Relaxed point defects in YBiO3 (R3c)

Each is one defect in a periodic cell, named by the atoms that it adds and removes. Nearby atoms may have rearranged, and its site needn't be the most stable one. Unless it was free, the lattice is the bulk crystal's, which may come from another functional.

One interstitial S atom (Bi12O36SY12, charge +2), loosely relaxed in r2SCAN:
61
Lattice="6.0547 -6.9914 -5.0092 -3.0274 8.7393 -5.0092 6.0547 6.9914 5.0092" pbc="T T T"
O 3.292 3.304 -8.344
S 4.448 2.538 -7.532
Bi 2.622 1.104 -6.192
O 4.376 -0.329 -5.962
O 6.636 1.503 -5.921
O 7.355 5.125 -5.906
O 1.35 5.127 -5.844
O 3.728 6.798 -5.813
O 3.934 3.997 -5.72
Y 6.021 3.528 -5.108
Bi 6.124 0.014 -4.33
Bi 9.036 5.223 -4.303
Bi 2.963 5.22 -4.245
O -1.14 8.444 -3.654
O 1.611 3.282 -3.468
O 2.449 -0.218 -3.441
O 8.361 -0.146 -3.43
O 5.109 2.236 -3.368
O 7.714 3.301 -3.443
O -0.764 4.967 -3.392
O 5.438 5.063 -3.392
O 1.992 7.481 -3.391
O 4.611 8.653 -3.396
O 2.287 10.324 -3.396
O 8.118 -3.003 -3.342
O 4.677 -1.975 -3.341
O 8.071 7.695 -3.232
Y 3.03 1.753 -2.648
Y 5.946 7.069 -2.619
Y 9.064 1.763 -2.542
Y 0.047 6.815 -2.531
Y 6.11 -3.355 -2.404
Bi 6.035 3.555 -1.916
Bi 3.028 -1.674 -1.831
Bi 9.107 -1.746 -1.805
Bi 0.02 3.338 -1.835
Bi 2.926 8.793 -1.85
O 1.352 1.504 -1.061
O 4.094 0.489 -1.001
O 3.701 3.363 -0.999
O 7.363 6.076 -0.986
O 9.767 3.201 -0.872
O 1.003 5.669 -0.861
O 4.439 6.716 -0.919
O 6.411 8.626 -0.931
O 3.644 13.773 -0.86
O 10.099 0.432 -0.841
O 7.466 1.566 -0.803
O 3.897 10.945 -0.827
Y 6.043 -0.007 -0.055
Y 5.973 10.59 -0.056
Y 9.138 5.095 0.017
Y 3.012 5.278 -0.02
Bi 3.182 1.864 0.524
Bi 9.01 1.713 0.675
Bi 5.956 7.053 0.664
O 8.059 3.885 1.634
O 4.681 5.108 1.616
O 5.049 9.098 1.621
Y 6.03 3.551 2.488
Y 6.049 6.957 4.921

One interstitial S atom (Bi12O36SY12, charge +4), loosely relaxed in r2SCAN:
61
Lattice="6.0547 -6.9914 -5.0092 -3.0274 8.7393 -5.0092 6.0547 6.9914 5.0092" pbc="T T T"
Y 3.327 5.16 -7.124
Bi 3.019 1.504 -6.707
O 4.071 -0.283 -6.125
O 1.497 4.917 -5.87
O 6.648 1.489 -5.774
O 7.421 5.155 -5.784
O 3.728 6.74 -5.717
O 4.149 3.879 -5.605
Y 2.91 8.649 -4.988
Y 6.156 3.495 -4.836
S 5.204 -3.561 -4.72
Bi 6.27 0.011 -4.244
Bi 3.005 5.123 -4.129
O 5.34 -4.841 -3.888
O 4.826 -2.485 -3.706
O 1.888 3.061 -3.661
O -0.479 5.048 -3.578
O 8.321 -0.064 -3.456
O 7.962 7.659 -3.372
O -1.462 8.625 -3.366
O 8.145 -3.015 -3.272
O 2.592 -0.387 -3.292
O 7.932 3.446 -3.266
O 1.951 7.438 -3.295
O 4.597 8.439 -3.338
O 2.324 10.242 -3.341
O 5.311 2.034 -3.195
O 5.339 4.902 -3.19
Y 3.203 1.588 -2.531
Y 9.097 1.729 -2.458
Y 6.02 6.908 -2.48
Y -0.069 6.968 -2.52
Bi 0.384 3.46 -2.171
Bi 2.898 8.686 -1.757
Bi 2.812 -1.885 -1.678
Bi 9.181 -1.785 -1.687
Bi 5.952 3.483 -1.612
O 1.407 1.536 -0.966
O 3.763 13.864 -0.975
O 3.718 3.276 -0.908
O 1.017 5.692 -0.905
O 6.685 8.434 -0.888
O 3.983 10.964 -0.864
O 3.935 0.329 -0.777
O 10.04 0.445 -0.79
O 7.456 1.492 -0.753
O 6.906 5.645 -0.8
O 4.345 6.831 -0.787
O 9.978 3.292 -0.577
Y 6.062 10.446 -0.213
Y 3.013 5.217 0.025
Y 8.821 5.274 0.028
Bi 2.994 1.688 0.693
Bi 5.911 7.076 0.735
Bi 3.123 12.147 0.753
Bi 8.804 1.386 0.887
O 5.039 9.185 1.584
O 8.032 3.834 1.667
O 4.645 5.127 1.698
Y 5.977 3.473 2.476
Y 6.072 6.996 4.941

One interstitial S atom (Bi12O36SY12, charge +6), loosely relaxed in r2SCAN:
61
Lattice="6.0547 -6.9914 -5.0092 -3.0274 8.7393 -5.0092 6.0547 6.9914 5.0092" pbc="T T T"
O 2.983 3.398 -8.361
O 4.497 1.561 -8.084
S 4.388 3.069 -7.825
Bi 2.556 1.007 -6.332
O 4.257 3.396 -6.349
O 7.103 5.353 -6.038
O 4.393 -0.359 -5.864
O 6.703 1.531 -5.93
O 4.146 6.852 -5.943
O 1.562 5.115 -5.773
Y 6.216 3.531 -5.032
Y -0.064 3.617 -5.013
Bi 6.063 0.073 -4.334
Bi 9.172 5.253 -4.162
Bi 2.862 5.249 -4.036
O 2.036 7.227 -3.467
O 8.061 -3 -3.412
O 2.335 -0.232 -3.384
O 8.42 -0.221 -3.389
O 5.079 2.23 -3.436
O 7.788 3.274 -3.419
O 1.628 3.45 -3.392
O 5.46 4.991 -3.413
O -0.85 5.059 -3.413
O 2.351 10.257 -3.351
O 4.614 -1.834 -3.276
O 7.997 7.601 -3.348
O 4.595 8.661 -3.34
Y 2.994 1.784 -2.666
Y 5.917 7.011 -2.684
Y 9.089 1.732 -2.478
Y 0.009 6.899 -2.466
Y 6.014 -3.17 -2.428
Bi 9.101 -1.769 -1.974
Bi 6.005 3.518 -1.911
Bi 3.018 -1.469 -1.73
Bi 0.027 3.347 -1.689
Bi 3.017 8.802 -1.746
O 3.718 3.444 -1.157
O 9.986 -0.071 -1.059
O 4.127 0.44 -1.023
O 7.429 6.124 -1.008
O 4.426 6.761 -0.956
O 1.381 1.513 -0.94
O 0.962 5.674 -0.901
O 6.453 8.638 -0.878
O 7.5 1.565 -0.766
O 9.906 3.069 -0.763
O 3.823 10.895 -0.79
O 3.717 13.77 -0.792
Y 11.969 -0.086 -0.115
Y 2.985 5.328 -0.122
Y 6.142 -0.025 -0.036
Y 9.132 5.056 0.047
Bi 3.376 2.016 0.459
Bi 5.93 7.087 0.666
Bi 8.885 1.792 0.849
O 8.034 3.699 1.555
O 4.627 4.991 1.551
O 5.119 9.117 1.683
Y 6.04 3.546 2.539

One interstitial S atom (Bi12O36SY12, charge -1, atomic moments summing to 0.8 μB), loosely relaxed in r2SCAN:
61
Lattice="6.0547 -6.9914 -5.0092 -3.0274 8.7393 -5.0092 6.0547 6.9914 5.0092" pbc="T T T"
O 4.619 1.496 -8.252
S 1.543 3.157 -7.729
Bi 3.201 1.442 -6.565
O 4.495 -0.38 -5.894
O 6.619 1.518 -5.851
O 7.466 4.987 -5.878
O 4.008 3.963 -5.817
O 3.809 6.823 -5.778
O 1.405 5.38 -5.621
Y 6.045 3.519 -5.054
Y 0.132 3.562 -5.079
Y 8.946 8.744 -4.909
Bi 6.133 -0.01 -4.324
Bi 3.119 5.323 -4.218
O 6.312 -4.807 -4.102
O 2.402 -0.186 -3.507
O 8.459 -0.227 -3.397
O 5.027 2.226 -3.403
O 7.67 3.241 -3.386
O 1.658 3.296 -3.379
O -0.622 5.016 -3.356
O 5.519 5.071 -3.391
O 2.582 10.277 -3.39
O 8.122 -3 -3.311
O 4.627 -1.938 -3.308
O 2.057 7.45 -3.331
O 4.705 8.477 -3.346
O 8.232 7.222 -3.206
Y 3.039 1.729 -2.551
Y 9.109 1.731 -2.6
Y 0.075 6.961 -2.529
Y 6.128 6.995 -2.461
Y 6.071 -3.353 -2.404
Bi -0.009 3.448 -1.878
Bi 6.077 3.454 -1.881
Bi 9.15 -1.701 -1.787
Bi 3.027 -1.595 -1.805
Bi 3.145 8.789 -1.841
O 7.209 1.448 -1.163
O 4.062 0.253 -1.082
O 1.396 1.185 -1.085
O 9.609 3.252 -0.963
O 10.009 0.427 -0.875
O 3.412 3.242 -0.86
O 1.065 5.703 -0.853
O 4.46 6.775 -0.861
O 4.155 10.932 -0.913
O 7.087 5.661 -0.831
O 3.564 13.788 -0.79
O 6.755 8.452 -0.713
Y 5.92 -0.016 -0.041
Y 9.093 5.172 -0.01
Y 3.086 5.263 -0.019
Bi 8.646 1.83 0.551
Bi 2.53 1.888 0.71
Bi 6.129 6.949 0.744
Bi 3.079 12.212 0.688
O 7.994 3.914 1.535
O 4.68 5.012 1.637
O 5.059 9.202 1.592
Y 6.049 3.506 2.502

One interstitial S atom (Bi12O36SY12, charge +1, atomic moments summing to 0.8 μB), loosely relaxed in r2SCAN:
61
Lattice="6.0547 -6.9914 -5.0092 -3.0274 8.7393 -5.0092 6.0547 6.9914 5.0092" pbc="T T T"
O 2.348 3.211 -8.255
Y 2.834 5.181 -7.331
Bi 2.868 1.701 -6.75
O 7.388 4.96 -5.864
O 4.468 -0.294 -5.81
O 6.662 1.521 -5.834
O 3.737 6.608 -5.771
O 1.238 5.148 -5.742
O 3.697 3.7 -5.588
Y 3.162 8.597 -5.079
Y 5.919 3.47 -5.027
Y -2.955 8.752 -4.948
Bi 6.09 -0.044 -4.348
Bi 8.985 5.236 -4.348
Bi 2.933 5.205 -4.157
O 7.491 -3.083 -3.882
O 2.371 10.243 -3.472
O 2.345 -0.22 -3.431
O 5.103 2.092 -3.35
O 7.652 3.289 -3.416
O 8.02 7.37 -3.411
O 1.95 7.498 -3.413
O -1.268 8.53 -3.44
O 4.663 8.508 -3.363
O 4.56 -2.045 -3.297
O 8.541 -0.281 -3.288
O 1.613 3.267 -3.341
O -0.659 4.985 -3.281
O 5.318 4.963 -3.31
S 8.573 -3.718 -2.809
Y 3.036 1.74 -2.625
Y 9.075 1.82 -2.583
Y -0.018 6.962 -2.504
Y 6.013 6.954 -2.519
Bi 2.989 8.722 -1.86
Bi 2.942 -1.752 -1.843
Bi 6.036 3.443 -1.825
Bi 0.004 3.497 -1.805
Bi 9.439 -1.4 -1.631
O 4.207 0.259 -1.086
O 10.245 0.554 -0.932
O 1.526 1.357 -0.935
O 7.518 1.442 -0.889
O 3.741 3.189 -0.851
O 9.678 3.29 -0.891
O 1.129 5.715 -0.925
O 7.031 5.699 -0.861
O 4.381 6.815 -0.862
O 6.76 8.594 -0.931
O 4 10.932 -0.9
O 3.484 13.767 -0.882
Y 3.093 5.216 -0.016
Y 9.054 5.239 -0.03
Y 5.979 10.504 0.002
Bi 3.219 1.36 0.506
Bi 9.043 1.829 0.67
Bi 6.079 7.014 0.702
O 8.011 3.855 1.585
O 5.042 9.194 1.633
O 4.801 5.217 1.689
Y 6.005 3.462 2.464

One interstitial S atom (Bi12O36SY12, charge +3, atomic moments summing to 0.8 μB), loosely relaxed in r2SCAN:
61
Lattice="6.0547 -6.9914 -5.0092 -3.0274 8.7393 -5.0092 6.0547 6.9914 5.0092" pbc="T T T"
O 3.267 3.275 -8.31
S 4.426 2.565 -7.56
Bi 2.547 0.985 -6.272
O 4.387 -0.353 -5.972
O 6.608 1.531 -5.949
O 1.355 5.118 -5.882
O 7.383 5.12 -5.89
O 3.995 4.043 -5.775
O 3.713 6.824 -5.825
Y 6.04 3.54 -5.066
Bi 6.099 0.023 -4.335
Bi 2.965 5.214 -4.278
Bi 9.039 5.216 -4.299
O 2.451 -0.194 -3.471
O 1.634 3.27 -3.48
O -1.278 8.382 -3.544
O 8.134 -3.038 -3.358
O 4.695 -1.93 -3.354
O 8.339 -0.163 -3.411
O 7.729 3.32 -3.426
O -0.733 4.936 -3.391
O 5.411 5.053 -3.371
O 1.992 7.484 -3.394
O 4.594 8.686 -3.384
O 2.267 10.347 -3.394
O 5.129 2.236 -3.33
O 7.987 7.684 -3.317
Y 3.042 1.754 -2.635
Y 5.879 7.062 -2.63
Y 9.063 1.752 -2.545
Y 0.068 6.789 -2.523
Y 6.115 -3.308 -2.418
Bi 6.054 3.557 -1.886
Bi 9.102 -1.75 -1.792
Bi 3.023 -1.668 -1.839
Bi 0.027 3.349 -1.841
Bi 2.884 8.823 -1.842
O 4.069 0.499 -0.969
O 1.367 1.5 -1.004
O 3.719 3.373 -0.965
O 7.43 6.096 -1.039
O 10.068 0.401 -0.871
O 9.815 3.176 -0.877
O 1.005 5.667 -0.854
O 4.449 6.751 -0.884
O 6.482 8.604 -0.916
O 3.684 13.777 -0.874
O 7.459 1.591 -0.804
O 3.91 10.94 -0.826
Y 6.031 0.013 -0.054
Y 5.992 10.588 -0.068
Y 9.172 5.067 0.013
Y 3.012 5.303 -0.003
Bi 3.194 1.914 0.53
Bi 9.004 1.696 0.673
Bi 5.949 7.058 0.719
O 8.081 3.882 1.63
O 4.686 5.137 1.642
O 5.073 9.051 1.612
Y 6.044 3.562 2.487
Y 6.018 6.934 4.874

One interstitial S atom (Bi12O36SY12, charge +5, atomic moments summing to 0.9 μB), loosely relaxed in r2SCAN:
61
Lattice="6.0547 -6.9914 -5.0092 -3.0274 8.7393 -5.0092 6.0547 6.9914 5.0092" pbc="T T T"
Y 3.305 5.152 -7.178
Bi 3.01 1.517 -6.72
O 4.056 -0.265 -6.126
O 1.487 4.898 -5.895
O 6.665 1.432 -5.774
O 7.434 5.141 -5.763
O 3.686 6.757 -5.782
O 4.158 3.901 -5.636
Y 2.885 8.652 -5
S 5.116 -3.586 -4.824
Y 6.147 3.477 -4.85
Bi 6.262 0.022 -4.204
Bi 3.023 5.164 -4.168
O 5.341 -4.826 -3.982
O 4.858 -2.481 -3.825
O 1.924 3.106 -3.62
O 8.315 -0.069 -3.462
O -0.42 4.999 -3.486
O 7.94 7.679 -3.381
O -1.464 8.644 -3.376
O 2.278 10.269 -3.355
O 8.156 -3.027 -3.281
O 2.575 -0.371 -3.281
O 7.941 3.432 -3.295
O 1.939 7.448 -3.294
O 4.573 8.414 -3.35
O 5.348 1.973 -3.208
O 5.352 4.887 -3.195
Y 3.224 1.589 -2.521
Y 9.11 1.725 -2.451
Y 6.011 6.909 -2.462
Y -0.085 6.982 -2.514
Bi 0.481 3.507 -2.1
Bi 2.906 8.676 -1.757
Bi 2.811 -1.89 -1.674
Bi 9.167 -1.791 -1.676
Bi 5.983 3.481 -1.611
O 1.364 1.653 -1.013
O 1.033 5.557 -0.958
O 3.776 13.878 -0.978
O 3.775 3.268 -0.884
O 6.691 8.426 -0.853
O 3.889 0.337 -0.766
O 10.03 0.419 -0.791
O 7.449 1.47 -0.756
O 6.86 5.63 -0.768
O 4.329 6.871 -0.768
O 4.001 10.967 -0.836
O 9.86 3.27 -0.591
Y 6.072 10.439 -0.167
Y 3.043 5.214 0.035
Y 8.801 5.304 0.033
Bi 3.057 1.726 0.745
Bi 5.916 7.067 0.765
Bi 3.079 12.129 0.76
Bi 8.791 1.349 0.888
O 8.043 3.842 1.67
O 4.649 5.13 1.719
O 5.111 9.224 1.721
Y 5.996 3.484 2.491
Y 6.078 7.002 4.93

One interstitial N atom (Bi12NO36Y12, charge -3), loosely relaxed in r2SCAN:
61
Lattice="6.0547 -6.9914 -5.0092 -3.0274 8.7393 -5.0092 6.0547 6.9914 5.0092" pbc="T T T"
Y 3.016 1.886 -9.885
O 4.636 1.595 -8.242
O 1.952 3.096 -7.946
Bi 2.96 1.666 -6.642
O 7.421 4.975 -5.954
O 4.499 -0.319 -5.878
O 4.078 3.971 -5.91
O 1.402 5.15 -5.876
O 3.691 6.846 -5.923
O 6.756 1.504 -5.828
Y 6.093 3.477 -5.03
Y 0.062 3.569 -4.951
N 6.797 -4.644 -4.633
Bi 3.078 5.253 -4.363
Bi 6.06 -0.005 -4.307
O -0.703 5.295 -3.659
O 2.523 -0.196 -3.566
O 1.837 3.334 -3.557
O 5 2.142 -3.479
O 4.695 -2.003 -3.361
O 5.464 5.007 -3.408
O 2.042 7.517 -3.361
O 4.802 8.481 -3.398
O 2.66 10.307 -3.401
O 8.478 -0.213 -3.26
O 7.657 3.172 -3.308
O 8.225 -2.993 -3.161
O 8.145 7.37 -3.237
Y 6.055 -3.607 -2.608
Y 3.064 1.757 -2.553
Y 9.11 1.741 -2.453
Y 0.022 7.013 -2.517
Y 6.1 6.897 -2.365
O 0.802 1.074 -1.935
Bi 3.098 -1.714 -1.847
Bi 6.122 3.512 -1.816
Bi 3.136 8.727 -1.83
Bi 9.14 -1.75 -1.649
Bi 0.12 3.246 -1.493
O 7.202 5.366 -1.102
O 3.97 0.399 -0.958
O 4.284 6.764 -1.049
O 7.415 1.571 -0.86
O 9.945 3.231 -0.864
O 4.137 11.006 -0.91
O 3.385 3.295 -0.831
O 1.043 5.672 -0.794
O 3.602 13.848 -0.79
O 10.043 0.464 -0.696
O 6.761 8.446 -0.711
Y 5.958 0.048 -0.057
Y 9.125 5.155 -0.074
Y 3.083 5.355 0.061
Bi 3.197 12.323 0.7
Bi 8.967 1.634 0.839
Bi 2.809 2.041 0.907
Bi 6.196 7.227 1.124
O 4.936 9.067 1.421
O 8.062 4.005 1.618
O 4.695 5.097 1.728
Y 6.071 3.526 2.507

One interstitial N atom (Bi12NO36Y12, charge -1), loosely relaxed in r2SCAN:
61
Lattice="6.0547 -6.9914 -5.0092 -3.0274 8.7393 -5.0092 6.0547 6.9914 5.0092" pbc="T T T"
O 2.275 3.205 -8.203
Y 2.988 5.204 -7.498
Bi 3.049 1.721 -6.736
O 4.472 -0.332 -5.939
O 6.642 1.542 -5.856
O 7.402 4.999 -5.865
O 3.642 6.783 -5.863
O 4.04 3.946 -5.83
O 1.39 5.065 -5.819
Y 0.008 3.532 -4.993
Y 6.058 3.494 -4.973
Y 2.976 8.735 -5.004
Y 9.029 8.711 -4.918
Bi 6.045 -0.017 -4.369
Bi 3.017 5.276 -4.305
O 2.612 -0.164 -3.56
O -0.702 5.153 -3.522
O 8.034 -3.073 -3.37
O 4.666 -2.03 -3.368
O 2.031 7.426 -3.371
O 8.421 -0.242 -3.304
O 5.015 2.19 -3.324
O 7.685 3.172 -3.326
O 1.612 3.358 -3.32
O 5.448 5.024 -3.3
O 4.683 8.471 -3.328
O -1.383 8.582 -3.317
O 2.486 10.263 -3.324
O 8.128 7.353 -3.237
Y 0.007 7.02 -2.563
Y 9.089 1.701 -2.465
Y 2.991 1.807 -2.461
Y 3.009 12.245 -2.456
Y 6.083 6.964 -2.44
Bi 2.999 -1.626 -1.898
Bi 9.053 -1.796 -1.776
Bi -0.027 3.546 -1.764
Bi 6.052 3.461 -1.79
Bi 3.062 8.753 -1.801
O 1.197 0.69 -1.606
O 1.094 5.743 -0.873
O 4.033 10.851 -0.854
O 3.988 0.499 -0.809
O 7.415 1.495 -0.818
O 9.709 3.183 -0.797
O 3.737 3.345 -0.806
O 7.075 5.663 -0.82
O 4.474 6.831 -0.761
O 6.754 8.532 -0.781
O 3.638 13.692 -0.752
O 10.005 0.355 -0.734
N 1.198 1.827 -0.682
Y 9.105 5.195 -0.057
Y 3.078 5.301 0.033
Bi 9.012 1.698 0.739
Bi 3.089 12.199 0.734
Bi 3.009 1.847 0.76
Bi 6.166 7.02 0.763
O 8.01 4.021 1.661
O 4.655 5.037 1.723
O 5.052 9.203 1.703

One interstitial N atom (Bi12NO36Y12, charge +1, atomic moments summing to 1.5 μB), loosely relaxed in r2SCAN:
61
Lattice="6.0547 -6.9914 -5.0092 -3.0274 8.7393 -5.0092 6.0547 6.9914 5.0092" pbc="T T T"
O 2.269 3.226 -8.237
Y 3.014 5.223 -7.522
Bi 3.039 1.767 -6.704
O 4.447 -0.235 -5.902
O 6.69 1.566 -5.863
O 7.439 5 -5.864
O 1.368 5.11 -5.859
O 3.672 6.794 -5.882
O 3.993 3.93 -5.826
Y 0.022 3.524 -5.052
Y 3.015 -1.705 -5.036
Y 6.039 3.519 -4.994
Y 8.905 8.574 -4.815
Bi 6.062 0.006 -4.35
Bi 2.994 5.295 -4.319
O 2.492 -0.129 -3.452
O 4.681 -1.966 -3.366
O 5.087 2.187 -3.36
O -0.635 5.152 -3.447
O 2.021 7.513 -3.382
O 4.668 8.577 -3.355
O 2.388 10.37 -3.412
O 8.089 -3.074 -3.336
O 8.427 -0.222 -3.328
O 1.637 3.335 -3.329
O 7.692 3.27 -3.33
O 5.401 5.041 -3.325
O -1.432 8.621 -3.304
O 8.083 7.317 -3.219
Y 3.124 1.825 -2.57
Y 9.093 1.74 -2.486
Y 6.023 6.999 -2.476
Y -0.003 7.111 -2.549
Bi 3.058 -1.681 -1.857
Bi -0.12 3.724 -1.892
Bi 9.052 -1.761 -1.809
Bi 6.108 3.526 -1.791
Bi 3.058 8.762 -1.794
O 1.128 0.925 -1.447
O 9.72 3.317 -0.859
O 1.031 5.72 -0.897
O 4.052 10.9 -0.888
O 10.029 0.442 -0.766
O 3.999 0.53 -0.827
O 7.422 1.582 -0.846
O 3.649 3.278 -0.797
O 7.003 5.679 -0.807
O 4.373 6.883 -0.82
O 6.707 8.533 -0.816
O 3.637 13.736 -0.766
N 1.141 1.882 -0.59
Y 6.065 0.018 -0.037
Y 3.035 5.288 0.007
Bi 9.039 1.794 0.714
Bi 6.08 7.045 0.728
Bi 3.028 12.15 0.696
Bi 3.289 1.844 0.851
O 5.008 9.28 1.629
O 8.067 4.026 1.667
O 4.66 5.041 1.658
Y 6.077 3.575 2.53

One interstitial N atom (Bi12NO36Y12, charge +3), loosely relaxed in r2SCAN:
61
Lattice="6.0547 -6.9914 -5.0092 -3.0274 8.7393 -5.0092 6.0547 6.9914 5.0092" pbc="T T T"
O 4.551 1.536 -8.327
Bi 3.148 1.512 -6.607
O 4.299 -0.214 -5.921
O 6.612 1.542 -5.878
O 3.998 3.923 -5.859
O 1.408 4.987 -5.947
O 7.46 4.995 -5.868
O 3.719 6.78 -5.818
Y 6.02 3.505 -5.021
Y 3.057 8.714 -4.986
Y 8.977 8.353 -4.935
Bi 6.087 0.032 -4.304
Bi 3.011 5.181 -4.303
O 6.051 -5.001 -4.223
O -0.615 5.151 -3.495
O 5.014 2.174 -3.362
O 7.686 3.219 -3.377
O 2.369 10.362 -3.44
O 8.186 -3.051 -3.257
O 4.698 -1.907 -3.342
O 2.313 -0.219 -3.294
O 8.353 -0.23 -3.341
O 1.621 3.296 -3.301
O 5.381 5.014 -3.311
O 2.053 7.467 -3.348
O 4.682 8.633 -3.28
O 8.016 7.507 -3.184
Y 0.033 7.097 -2.563
Y 3.062 1.745 -2.491
Y 9.103 1.709 -2.505
Y 6.143 -3.34 -2.439
Y 5.995 6.995 -2.434
Bi -0.167 3.742 -1.952
Bi 3.075 -1.793 -1.776
Bi 9.137 -1.747 -1.774
Bi 6.059 3.508 -1.823
Bi 3.076 8.67 -1.723
O 1.147 1.322 -0.922
O 9.699 3.318 -0.883
O 0.949 5.695 -0.883
O 4.033 10.811 -0.861
O 10.14 0.421 -0.836
O 4.005 0.455 -0.786
O 7.51 1.538 -0.753
O 3.656 3.227 -0.768
O 6.967 5.634 -0.759
O 4.309 6.862 -0.832
O 6.751 8.449 -0.769
O 3.754 13.613 -0.827
N 0.843 2.32 -0.126
Y 6.11 10.429 -0.079
Y 2.991 5.239 0.023
Y 9.024 5.216 0.057
Bi 9.085 1.754 0.665
Bi 3.038 11.976 0.686
Bi 6.064 6.989 0.781
Bi 3.373 1.801 0.876
O 4.969 9.306 1.601
O 8.147 3.86 1.688
O 4.7 5.051 1.666
Y 6.105 3.52 2.496

One interstitial N atom (Bi12NO36Y12, charge -2, atomic moments summing to 0.8 μB), loosely relaxed in r2SCAN:
61
Lattice="6.0547 -6.9914 -5.0092 -3.0274 8.7393 -5.0092 6.0547 6.9914 5.0092" pbc="T T T"
Y 3.043 1.829 -9.956
O 2.152 3.158 -8.113
Bi 3.013 1.672 -6.706
O 4.468 -0.275 -5.891
O 4.08 3.975 -5.898
O 7.424 4.994 -5.935
O 1.401 5.131 -5.904
O 3.69 6.845 -5.901
O 6.744 1.526 -5.841
Y 6.082 3.488 -5.016
Y 0.064 3.565 -4.986
N 6.763 -4.629 -4.583
Bi 6.054 0.019 -4.31
Bi 3.075 5.24 -4.345
O 2.484 -0.202 -3.566
O -0.7 5.215 -3.593
O 1.799 3.323 -3.541
O 4.696 -1.965 -3.365
O 4.993 2.165 -3.448
O 5.448 5.022 -3.392
O 2.047 7.496 -3.362
O 4.783 8.528 -3.39
O 2.55 10.313 -3.393
O 8.45 -0.225 -3.27
O 7.649 3.193 -3.287
O 8.127 7.396 -3.276
O -1.384 8.557 -3.28
O 8.285 -3.033 -3.143
Y 6.106 -3.518 -2.577
Y 9.08 1.719 -2.465
Y 3.051 1.751 -2.535
Y 0.04 6.973 -2.511
Y 6.084 6.93 -2.371
O 0.804 1.065 -1.918
Bi 3.101 -1.732 -1.845
Bi 6.12 3.547 -1.81
Bi 3.11 8.709 -1.817
Bi 9.175 -1.76 -1.638
Bi 0.047 3.211 -1.608
O 7.194 5.4 -1.091
O 4.268 6.762 -1.037
O 3.947 0.411 -0.905
O 9.943 3.236 -0.893
O 4.113 10.982 -0.895
O 7.437 1.597 -0.824
O 3.231 3.232 -0.781
O 1.026 5.689 -0.784
O 3.638 13.807 -0.791
O 10.068 0.465 -0.739
O 6.755 8.474 -0.743
Y 9.128 5.168 -0.082
Y 5.971 0.052 -0.039
Y 3.055 5.334 0.074
Bi 3.19 12.293 0.708
Bi 9.013 1.655 0.807
Bi 2.872 1.94 0.958
Bi 6.224 7.213 1.103
O 4.971 9.127 1.508
O 8.082 3.974 1.613
O 4.726 5.126 1.739
Y 6.081 3.515 2.508

One interstitial N atom (Bi12NO36Y12, atomic moments summing to 0.8 μB), loosely relaxed in r2SCAN:
61
Lattice="6.0547 -6.9914 -5.0092 -3.0274 8.7393 -5.0092 6.0547 6.9914 5.0092" pbc="T T T"
O 2.326 3.21 -8.296
Y 2.958 5.17 -7.416
Bi 2.969 1.687 -6.8
O 4.461 -0.333 -5.874
O 6.635 1.555 -5.902
O 7.406 5.012 -5.856
O 1.325 5.056 -5.777
O 3.714 6.697 -5.814
O 3.899 3.817 -5.721
Y 5.997 3.481 -5.016
Y -3.005 8.722 -4.988
Bi 6.135 -0.053 -4.421
Bi 9.045 5.205 -4.306
Bi 2.992 5.214 -4.241
O 7.298 -2.876 -4.11
O 2.367 -0.25 -3.371
O 7.699 3.22 -3.38
O -0.658 4.991 -3.353
O 8.054 7.371 -3.359
O 1.973 7.464 -3.434
O -1.396 8.525 -3.375
O 4.648 8.478 -3.36
O 2.378 10.249 -3.387
O 4.616 -1.989 -3.277
O 8.5 -0.287 -3.328
O 5.083 2.119 -3.342
O 1.656 3.258 -3.348
O 5.405 4.981 -3.325
N 8.215 -3.359 -3.202
Y -0.023 6.972 -2.582
Y 3.044 1.712 -2.539
Y 9.104 1.729 -2.515
Y 6.036 6.953 -2.495
Y 3.036 12.189 -2.493
Bi 3.024 -1.76 -1.796
Bi 6.065 3.431 -1.822
Bi 0.052 3.498 -1.803
Bi 2.974 8.681 -1.848
Bi 9.246 -1.67 -1.72
O 1.179 5.84 -1.034
O 4.075 0.357 -0.92
O 10.098 0.355 -0.861
O 1.407 1.477 -0.88
O 7.466 1.489 -0.861
O 3.716 3.217 -0.854
O 6.729 8.527 -0.872
O 9.743 3.213 -0.819
O 7.087 5.667 -0.832
O 4.426 6.764 -0.843
O 4.004 10.874 -0.837
O 3.606 13.729 -0.82
Y 6.096 -0.069 -0.053
Y 3.086 5.199 0
Y 9.103 5.192 0.017
Y 6.022 10.459 0.015
Bi 3.098 1.612 0.649
Bi 9.051 1.733 0.713
Bi 6.099 6.965 0.702
O 8.079 3.843 1.663
O 4.767 5.082 1.696
O 5.08 9.164 1.708
